Relaxed structures: PbHf0.25Ti0.75O3/SrSnO3 on BaHf0.25Ti0.75O3(001)

Each layer is strained to the substrate's lattice, and an alloy is one ordered cell. In a superlattice, the layers' middles were held while the interfaces relaxed.

Bulk PbHf0.25Ti0.75O3, strained in its (001) plane, started from a⁻a⁻c⁻ tilts (PbHf0.25Ti0.75O3), relaxed in r2SCAN:
{"group": "P-1", "cell": {"a": 5.713, "b": 5.713, "c": 7.86, "alpha": 90.0, "beta": 90.13, "gamma": 90.0}, "sites": [["Hf", "1a", 0, 0, 0], ["O", "2i", 0.0437, 0, 0.2596], ["O", "2i", 0.2501, 0.7495, 0.5235], ["O", "2i", 0.2503, 0.2502, 0.5235], ["O", "2i", 0.2573, 0.2569, 0.9744], ["O", "2i", 0.2574, 0.7432, 0.9745], ["O", "2i", 0.4602, 0.4998, 0.2531], ["Pb", "2i", 0.0135, 0.4998, 0.7432], ["Pb", "2i", 0.4943, 0.9996, 0.7435], ["Ti", "1b", 0, 0, 0.5], ["Ti", "1e", 0.5, 0.5, 0], ["Ti", "1h", 0.5, 0.5, 0.5]]}

A superlattice of the two layers (3 Hf, 72 O, 11 Pb, 13 Sn, 13 Sr and 8 Ti atoms), relaxed in r2SCAN:
120
Lattice="5.713 0 0 0 5.713 0 -0.0496 -0.0015 47.9417" pbc="T T T"
O 4.058 1.225 0.133
O 4.496 4.066 0.135
Pb 2.873 0.25 2.044
O 2.623 2.712 2.023
Pb 5.692 3.097 2.042
O 0.201 5.579 2.028
O 4.269 1.328 3.798
O 4.276 4.179 3.786
Ti 5.706 0.165 3.927
Ti 2.855 3.024 3.955
O 1.411 1.336 4.104
O 1.428 4.186 4.1
O 5.476 5.574 5.818
Pb 2.829 0.242 5.869
O 3.063 2.749 5.883
Pb 0.034 3.059 5.862
O 1.45 1.469 7.659
O 1.455 4.248 7.66
Hf 5.695 -0.001 7.86
Ti 2.838 2.856 7.86
O 4.222 1.464 8.06
O 4.227 4.243 8.061
O 2.606 2.855 9.849
O 0.227 0 9.9
Pb 2.867 0 9.876
Pb 5.614 2.856 9.879
O 4.257 1.429 11.606
O 4.257 4.282 11.605
Ti 5.686 -0.001 11.79
Ti 2.829 2.856 11.79
O 1.402 1.43 11.975
O 1.402 4.282 11.974
Pb 0.045 2.855 13.701
O 3.053 2.856 13.73
Pb 2.792 5.712 13.704
O 5.432 5.712 13.68
O 1.439 1.429 15.532
O 1.422 4.205 15.531
Hf 5.675 0.046 15.728
Ti 2.844 2.917 15.698
O 4.168 1.408 15.885
O 4.24 4.181 15.872
Pb 2.826 0.312 17.72
O 2.61 2.749 17.714
Pb 5.663 3.098 17.752
O 0.15 5.561 17.778
O 4.223 1.32 19.52
O 4.245 4.186 19.53
Ti 5.666 0.174 19.69
Ti 2.813 3.028 19.658
O 1.352 1.361 19.813
O 1.441 4.241 19.85
Sr 2.813 0.134 21.567
O 3.079 2.769 21.584
Pb 5.655 3.037 21.59
O 5.395 5.589 21.595
O 1.172 1.627 23.404
O 1.622 4.507 23.389
Sn 2.807 2.843 23.628
Sn 5.679 5.704 23.639
O 4.024 1.197 23.868
O 4.453 4.065 23.883
O 0.314 0.06 25.664
Sr 5.644 2.696 25.659
O 2.454 2.92 25.659
Sr 2.836 5.555 25.656
O 4.043 1.228 27.406
O 4.435 4.083 27.408
Sn 2.813 2.85 27.688
Sn 5.663 5.706 27.691
O 1.187 1.615 27.963
O 1.576 4.471 27.965
Sr 2.777 0.148 29.715
O 3.186 2.777 29.714
Sr -0.017 3.004 29.714
O 5.287 5.635 29.715
O 1.188 1.616 31.456
O 1.569 4.472 31.456
Sn 5.663 -0.001 31.741
Sn 2.807 2.855 31.741
O 4.044 1.238 32.025
O 4.426 4.094 32.025
O 0.33 0.073 33.766
Sr 5.632 2.703 33.766
O 2.427 2.93 33.766
Sr 2.838 5.56 33.766
O 4.044 1.238 35.507
O 4.426 4.094 35.507
Sn 5.663 -0.001 35.791
Sn 2.807 2.855 35.791
O 1.188 1.616 36.075
O 1.569 4.472 36.075
Sr 2.776 0.15 37.816
O 3.187 2.78 37.816
Sr -0.019 3.007 37.816
O 5.283 5.637 37.816
O 1.193 1.613 39.541
O 1.565 4.469 39.54
Sn 5.664 0 39.827
Sn 2.806 2.857 39.829
O 4.049 1.244 40.113
O 4.422 4.101 40.112
O 0.34 0.077 41.836
Sr 5.633 2.706 41.841
O 2.419 2.935 41.84
Sr 2.838 5.562 41.841
O 4.048 1.243 43.568
O 4.424 4.1 43.57
Sn 5.665 0.001 43.845
Sn 2.807 2.858 43.853
O 1.193 1.614 44.135
O 1.565 4.472 44.138
Sr 2.789 0.151 45.866
O 3.182 2.792 45.861
Sr -0.017 3.009 45.865
O 5.32 5.659 45.86
O 1.231 1.599 47.633
O 1.541 4.443 47.63
Hf -0.046 0.043 47.883
Sn 2.809 2.891 47.892
